Relaxed structures: Fd-3m Ge(100) on P63/mmc CuScO2(11-20)

4 cells of Ge(100) on 1 of CuScO2(11-20), with [001] along [1-100]; the film is strained by +0.5% and −1.7% in the plane and +0.6% along its normal. The learned potential PET-MAD placed the film on the substrate, for up to three pairs of terminations. DFT then relaxed up to 6 Å on each side of the interface, with the rest of the substrate held and the rest of the film rigid, and the same atoms of each slab alone.

The interface (Cu24Ge64H8O48Sc24), relaxed in r2SCAN+rVV10:
168
Lattice="5.5636 0 0 0 11.3781 0 0 0 56" pbc="T T F"
O 1.075 1.029 7.26
O 1.072 4.646 7.269
O 4.488 6.72 7.263
O 4.487 10.335 7.269
Cu 1.067 2.837 7.399
Sc 2.779 5.684 7.379
Cu 4.499 8.527 7.402
Sc 2.78 11.372 7.379
Sc 5.561 5.685 8.693
Sc 5.562 11.375 8.691
O 3.709 1.027 8.808
O 3.707 4.657 8.813
O 1.852 6.717 8.809
O 1.853 10.347 8.813
Cu 3.661 2.841 8.862
Cu 1.897 8.531 8.862
Sc 2.781 0.001 10.449
O 0.929 1.013 10.397
Cu 0.94 2.843 10.379
O 0.928 4.675 10.4
Sc 2.781 5.688 10.449
O 4.634 6.702 10.399
Cu 4.628 8.533 10.378
O 4.635 10.365 10.399
Sc 0 0 11.993
O 3.709 1.02 11.993
Cu 3.709 2.845 11.993
O 3.709 4.669 11.993
Sc 0 5.689 11.993
O 1.855 6.709 11.993
Cu 1.855 8.534 11.993
O 1.855 10.358 11.993
Sc 2.782 0 13.599
O 0.927 1.02 13.599
Cu 0.927 2.845 13.599
O 0.927 4.669 13.599
Sc 2.782 5.689 13.599
O 4.636 6.709 13.599
Cu 4.636 8.534 13.599
O 4.636 10.358 13.599
Sc 0 0 15.205
O 3.709 1.02 15.205
Cu 3.709 2.845 15.205
O 3.709 4.669 15.205
Sc 0 5.689 15.205
O 1.855 6.709 15.205
Cu 1.855 8.534 15.205
O 1.855 10.358 15.205
Sc 2.782 0 16.811
O 0.927 1.02 16.811
Cu 0.927 2.845 16.811
O 0.927 4.669 16.811
Sc 2.782 5.689 16.811
O 4.636 6.709 16.811
Cu 4.636 8.534 16.811
O 4.636 10.358 16.811
Sc 0 0 18.417
O 3.709 1.02 18.417
Cu 3.709 2.845 18.417
O 3.709 4.669 18.417
Sc 0 5.689 18.417
O 1.855 6.709 18.417
Cu 1.855 8.534 18.417
O 1.855 10.358 18.417
Sc 2.791 0.006 20.028
O 0.935 1.017 20.015
Cu 0.907 2.841 20.013
O 0.907 4.663 20.023
Sc 2.768 5.682 20.019
O 4.619 6.714 20.004
Cu 4.63 8.533 19.998
O 4.646 10.351 20.019
O 3.758 1.038 21.586
Cu 3.753 2.863 21.612
O 3.691 4.683 21.629
Sc 5.535 5.708 21.599
O 1.823 6.721 21.568
O 1.894 10.381 21.646
Sc 0.03 11.345 21.606
Cu 1.867 8.554 21.65
O 0.967 1.115 23.131
Sc 2.714 5.727 23.236
O 4.566 6.789 23.171
Sc 2.855 0.123 23.264
Cu 0.805 2.94 23.312
O 0.821 4.767 23.293
Cu 4.641 8.633 23.318
O 4.707 10.472 23.331
Cu 1.771 8.699 24.362
O 1.729 6.896 24.479
Sc 0.021 0.389 24.732
O 3.792 1.207 24.662
Sc 5.542 6.022 24.741
Cu 3.927 3.035 24.768
O 1.842 10.522 24.83
O 3.578 4.9 25.023
Ge 0.536 2.866 26.247
Ge 0.047 8.344 26.461
Ge 2.477 4.653 26.622
Ge 1.908 10.149 26.708
Ge 1.197 0.918 27.807
Ge 1.275 6.587 27.828
Ge 4.283 3.579 27.906
Ge 3.986 9.385 27.929
Ge 2.761 2.184 29.27
Ge 5.497 5.145 29.316
Ge 2.678 7.91 29.346
Ge 5.359 10.899 29.307
Ge 1.332 3.664 30.683
Ge 1.248 9.396 30.687
Ge 4.053 0.852 30.805
Ge 4.088 6.522 30.76
Ge 5.46 2.268 32.153
Ge 2.678 5.112 32.153
Ge 5.46 7.957 32.153
Ge 2.678 10.801 32.153
Ge 1.287 0.845 33.576
Ge 4.069 3.69 33.576
Ge 1.287 6.534 33.576
Ge 4.069 9.379 33.576
Ge 2.678 2.268 34.999
Ge 5.46 5.112 34.999
Ge 2.678 7.957 34.999
Ge 5.46 10.801 34.999
Ge 4.069 0.845 36.422
Ge 1.287 3.69 36.422
Ge 4.069 6.534 36.422
Ge 1.287 9.379 36.422
Ge 5.46 2.268 37.846
Ge 2.678 5.112 37.846
Ge 5.46 7.957 37.846
Ge 2.678 10.801 37.846
Ge 1.287 0.845 39.269
Ge 4.069 3.69 39.269
Ge 1.287 6.534 39.269
Ge 4.069 9.379 39.269
Ge 2.678 2.268 40.692
Ge 5.46 5.112 40.692
Ge 2.678 7.957 40.692
Ge 5.46 10.801 40.692
Ge 4.069 0.845 42.115
Ge 1.287 3.69 42.115
Ge 4.069 6.534 42.115
Ge 1.287 9.379 42.115
Ge 5.459 2.269 43.539
Ge 2.678 5.113 43.539
Ge 5.459 7.958 43.539
Ge 2.678 10.802 43.539
Ge 1.287 0.846 44.967
Ge 4.069 3.691 44.967
Ge 1.287 6.535 44.967
Ge 4.069 9.38 44.967
Ge 2.676 2.271 46.381
Ge 5.458 5.115 46.381
Ge 2.676 7.96 46.381
Ge 5.458 10.804 46.381
Ge 4.074 0.854 47.766
Ge 1.292 3.698 47.766
Ge 4.074 6.543 47.766
Ge 1.292 9.387 47.766
H 3.204 0.051 48.718
H 4.952 1.663 48.703
H 0.422 2.896 48.718
H 2.17 4.507 48.703
H 3.204 5.74 48.718
H 4.952 7.352 48.703
H 0.422 8.585 48.718
H 2.17 10.196 48.703

The strained slab of Fd-3m Ge(100) alone (Ge64H8), relaxed in r2SCAN+rVV10:
72
Lattice="5.5636 0 0 0 11.3781 0 0 0 35.84" pbc="T T F"
Ge 0.215 2.688 6.688
Ge 0.217 8.377 6.689
Ge 1.913 4.43 7.506
Ge 1.914 10.121 7.507
Ge 1.173 0.948 8.281
Ge 4.083 3.617 8.329
Ge 1.173 6.636 8.282
Ge 4.084 9.306 8.329
Ge 2.708 2.151 9.785
Ge 5.389 5.116 9.771
Ge 2.708 7.84 9.785
Ge 5.39 10.806 9.771
Ge 1.28 3.648 11.161
Ge 1.28 9.337 11.161
Ge 4.069 0.811 11.268
Ge 4.069 6.5 11.268
Ge 5.447 2.236 12.636
Ge 2.666 5.08 12.636
Ge 5.447 7.925 12.636
Ge 2.666 10.77 12.636
Ge 1.275 0.814 14.059
Ge 4.057 3.658 14.059
Ge 1.275 6.503 14.059
Ge 4.057 9.347 14.059
Ge 2.666 2.236 15.482
Ge 5.447 5.08 15.482
Ge 2.666 7.925 15.482
Ge 5.447 10.77 15.482
Ge 4.057 0.814 16.905
Ge 1.275 3.658 16.905
Ge 4.057 6.503 16.905
Ge 1.275 9.347 16.905
Ge 5.447 2.236 18.328
Ge 2.666 5.08 18.328
Ge 5.447 7.925 18.328
Ge 2.666 10.77 18.328
Ge 1.275 0.814 19.752
Ge 4.057 3.658 19.752
Ge 1.275 6.503 19.752
Ge 4.057 9.347 19.752
Ge 2.666 2.236 21.175
Ge 5.447 5.08 21.175
Ge 2.666 7.925 21.175
Ge 5.447 10.77 21.175
Ge 4.057 0.814 22.598
Ge 1.275 3.658 22.598
Ge 4.057 6.503 22.598
Ge 1.275 9.347 22.598
Ge 5.447 2.237 24.022
Ge 2.665 5.082 24.022
Ge 5.447 7.926 24.022
Ge 2.665 10.771 24.022
Ge 1.275 0.814 25.45
Ge 4.056 3.659 25.45
Ge 1.275 6.503 25.45
Ge 4.056 9.348 25.45
Ge 2.664 2.239 26.864
Ge 5.446 5.083 26.864
Ge 2.664 7.928 26.864
Ge 5.446 10.772 26.864
Ge 4.062 0.822 28.249
Ge 1.28 3.667 28.249
Ge 4.062 6.511 28.249
Ge 1.28 9.356 28.249
H 3.192 0.019 29.2
H 4.94 1.631 29.186
H 0.41 2.864 29.2
H 2.158 4.476 29.186
H 3.192 5.708 29.2
H 4.94 7.32 29.186
H 0.41 8.553 29.2
H 2.158 10.165 29.186
